Relaxed structures: MgZrRh

Films of MgZrRh with (001) faces were cut to different thicknesses. Each has the bulk's composition, and bare surfaces. Indices refer to the conventional cell of the ordered crystal (Pnma). The in-plane lattice was held at the bulk's, and all atoms relaxed.

MgZrRh (Pnma), relaxed in PBEsol:
{"group": "Pnma", "cell": {"a": 5.563, "b": 4.693, "c": 8.164}, "sites": [["Mg", "4c", 0.0129, 0.25, 0.774], ["Rh", "4c", 0.2078, 0.25, 0.0722], ["Zr", "4c", 0.1839, 0.25, 0.4119]]}

The (001) surface of MgZrRh (Pnma), 4.1 Å film, relaxed in r2SCAN:
6
Lattice="5.6091 0 0 0 4.7328 0 0 0 15.9011" pbc="T T F"
Zr 3.979 1.183 6.452
Rh 1.175 1.183 7.129
Mg 5.383 3.55 7.948
Mg 2.579 3.55 7.953
Rh 3.98 1.183 8.773
Zr 1.175 1.183 9.45

The (001) surface of MgZrRh (Pnma), 4.1 Å film, relaxed in PBEsol:
6
Lattice="5.5631 0 0 0 4.6933 0 0 0 15.9011" pbc="T T F"
Zr 3.946 1.173 6.461
Rh 1.165 1.173 7.119
Mg 5.34 3.52 7.945
Mg 2.559 3.52 7.956
Rh 3.947 1.173 8.782
Zr 1.164 1.173 9.44

The (001) surface of MgZrRh (Pnma), 8.2 Å film, relaxed in r2SCAN:
12
Lattice="5.6091 0 0 0 4.7328 0 0 0 19.9838" pbc="T T F"
Mg 0.846 3.55 6.008
Zr 4.489 1.183 6.904
Rh 1.645 1.183 6.97
Mg 2.797 3.55 8.071
Rh 3.82 1.183 9.321
Zr 0.955 1.183 9.382
Zr 4.654 3.55 10.602
Rh 1.79 3.55 10.663
Mg 2.812 1.183 11.913
Rh 3.964 3.55 13.014
Zr 1.12 3.55 13.08
Mg 4.763 1.183 13.976

The (001) surface of MgZrRh (Pnma), 8.2 Å film, relaxed in PBEsol:
12
Lattice="5.5631 0 0 0 4.6933 0 0 0 19.9838" pbc="T T F"
Mg 0.837 3.52 6.021
Zr 4.469 1.173 6.92
Rh 1.667 1.173 6.987
Mg 2.789 3.52 8.073
Rh 3.784 1.173 9.33
Zr 0.946 1.173 9.384
Zr 4.617 3.52 10.599
Rh 1.779 3.52 10.654
Mg 2.775 1.173 11.91
Rh 3.896 3.52 12.996
Zr 1.094 3.52 13.064
Mg 4.726 1.173 13.963

The (001) surface of MgZrRh (Pnma), 12.2 Å film, relaxed in r2SCAN:
18
Lattice="5.6091 0 0 0 4.7328 0 0 0 24.0665" pbc="T T F"
Zr 4.031 1.183 6.777
Rh 1.217 1.183 6.856
Mg 0.085 3.55 7.324
Mg 2.74 3.55 8.107
Zr 0.901 1.183 9.289
Rh 3.822 1.183 9.337
Rh 1.604 3.55 10.631
Zr 4.531 3.55 10.683
Mg 2.825 1.183 11.825
Mg 0.021 1.183 12.241
Zr 1.726 3.55 13.383
Rh 4.409 3.55 13.436
Rh 1.017 1.183 14.729
Zr 3.705 1.183 14.778
Mg 5.544 3.55 15.96
Mg 2.89 3.55 16.743
Rh 4.022 1.183 17.21
Zr 1.227 1.183 17.289

The (001) surface of MgZrRh (Pnma), 12.2 Å film, relaxed in PBEsol:
18
Lattice="5.5631 0 0 0 4.6933 0 0 0 24.0665" pbc="T T F"
Zr 4.017 1.173 6.788
Rh 1.24 1.173 6.888
Mg 0.075 3.52 7.38
Mg 2.713 3.52 8.107
Zr 0.891 1.173 9.311
Rh 3.791 1.173 9.336
Rh 1.579 3.52 10.635
Zr 4.478 3.52 10.685
Mg 2.793 1.173 11.826
Mg 0.011 1.173 12.24
Zr 1.696 3.52 13.382
Rh 4.361 3.52 13.431
Rh 1.009 1.173 14.731
Zr 3.672 1.173 14.755
Mg 5.495 3.52 15.96
Mg 2.857 3.52 16.687
Rh 4.022 1.173 17.178
Zr 1.236 1.173 17.278

The (001) surface of MgZrRh (Pnma), 16.3 Å film, relaxed in r2SCAN:
24
Lattice="5.6091 0 0 0 4.7328 0 0 0 28.1491" pbc="T T F"
Zr 4.192 1.183 6.779
Rh 1.381 1.183 6.852
Mg 0.246 3.55 7.312
Mg 2.893 3.55 8.085
Zr 1.048 1.183 9.284
Rh 3.963 1.183 9.337
Rh 1.758 3.55 10.592
Zr 4.688 3.55 10.657
Mg 2.936 1.183 11.836
Mg 0.113 1.183 12.263
Zr 1.766 3.55 13.345
Rh 4.409 3.55 13.431
Rh 1.201 1.183 14.718
Zr 3.844 1.183 14.804
Mg 5.496 3.55 15.886
Mg 2.673 3.55 16.313
Zr 0.921 1.183 17.492
Rh 3.851 1.183 17.557
Rh 1.646 3.55 18.812
Zr 4.561 3.55 18.865
Mg 2.716 1.183 20.064
Mg 5.363 1.183 20.837
Rh 4.228 3.55 21.297
Zr 1.417 3.55 21.371

The (001) surface of MgZrRh (Pnma), 16.3 Å film, relaxed in PBEsol:
24
Lattice="5.5631 0 0 0 4.6933 0 0 0 28.1491" pbc="T T F"
Zr 4.192 1.173 6.8
Rh 1.419 1.173 6.903
Mg 0.244 3.52 7.381
Mg 2.874 3.52 8.096
Zr 1.032 1.173 9.32
Rh 3.925 1.173 9.344
Rh 1.73 3.52 10.609
Zr 4.629 3.52 10.672
Mg 2.906 1.173 11.851
Mg 0.104 1.173 12.271
Zr 1.743 3.52 13.353
Rh 4.367 3.52 13.43
Rh 1.196 1.173 14.719
Zr 3.82 1.173 14.796
Mg 5.459 3.52 15.878
Mg 2.657 3.52 16.299
Zr 0.934 1.173 17.478
Rh 3.833 1.173 17.54
Rh 1.638 3.52 18.805
Zr 4.531 3.52 18.829
Mg 2.69 1.173 20.053
Mg 5.319 1.173 20.768
Rh 4.145 3.52 21.246
Zr 1.371 3.52 21.35
